Relaxed point defects in Zr3Si2 (P4/mbm)

Each is one defect in a periodic cell, named by the atoms that it adds and removes. Nearby atoms may have rearranged, and its site needn't be the most stable one. Unless it was free, the lattice is the bulk crystal's, which may come from another functional.

One interstitial O atom (OSi24Zr36), relaxed in r2SCAN with the lattice free:
61
Lattice="-7.0912 -7.0912 0 -7.0912 7.0912 0 0 0 -11.2034" pbc="T T T"
Si -7.97 -2.689 -11.173
Si -11.532 -0.875 -11.173
Zr -7.113 -0.018 -11.165
Zr -0.021 -0.018 -11.165
Si -2.693 0.84 -11.173
Si -6.255 2.654 -11.173
Zr -3.567 3.528 -11.158
Zr -8.314 -4.793 -9.32
O -3.567 -3.563 -9.32
Zr -5.807 -2.37 -9.32
Zr -2.374 -1.324 -9.32
Zr -9.428 -1.219 -9.32
Zr -4.797 1.184 -9.32
Zr -11.852 1.289 -9.32
Zr -8.419 2.335 -9.32
Zr -5.911 4.758 -9.32
Si -7.97 -2.689 -7.468
Si -11.532 -0.875 -7.468
Zr -7.113 -0.018 -7.475
Zr -0.021 -0.018 -7.475
Si -2.693 0.84 -7.468
Si -6.255 2.654 -7.468
Zr -3.567 3.528 -7.482
Si -6.269 -4.448 -7.402
Si -4.452 -0.862 -7.402
Si -9.774 0.827 -7.402
Si -7.957 4.413 -7.402
Zr -3.567 -3.563 -7.241
Zr -8.358 -4.796 -5.589
Zr -5.903 -2.326 -5.567
Zr -9.425 -1.263 -5.589
Zr -2.33 -1.227 -5.567
Zr -11.895 1.192 -5.567
Zr -4.8 1.227 -5.589
Zr -8.323 2.291 -5.567
Zr -5.868 4.761 -5.589
Si -6.258 -4.432 -3.719
Zr -3.567 -3.563 -3.719
Si -7.991 -2.701 -3.719
Si -11.52 -0.895 -3.719
Si -4.436 -0.872 -3.719
Zr -7.113 -0.018 -3.719
Zr -0.021 -0.018 -3.719
Si -9.79 0.837 -3.719
Si -2.705 0.86 -3.719
Si -6.235 2.666 -3.719
Zr -3.567 3.528 -3.719
Si -7.967 4.397 -3.719
Zr -5.903 -2.326 -1.87
Zr -2.33 -1.227 -1.87
Zr -11.895 1.192 -1.87
Zr -8.323 2.291 -1.87
Zr -8.358 -4.796 -1.848
Zr -9.425 -1.263 -1.848
Zr -4.8 1.227 -1.848
Zr -5.868 4.761 -1.848
Zr -3.567 -3.563 -0.196
Si -6.269 -4.448 -0.035
Si -4.452 -0.862 -0.035
Si -9.774 0.827 -0.035
Si -7.957 4.413 -0.035
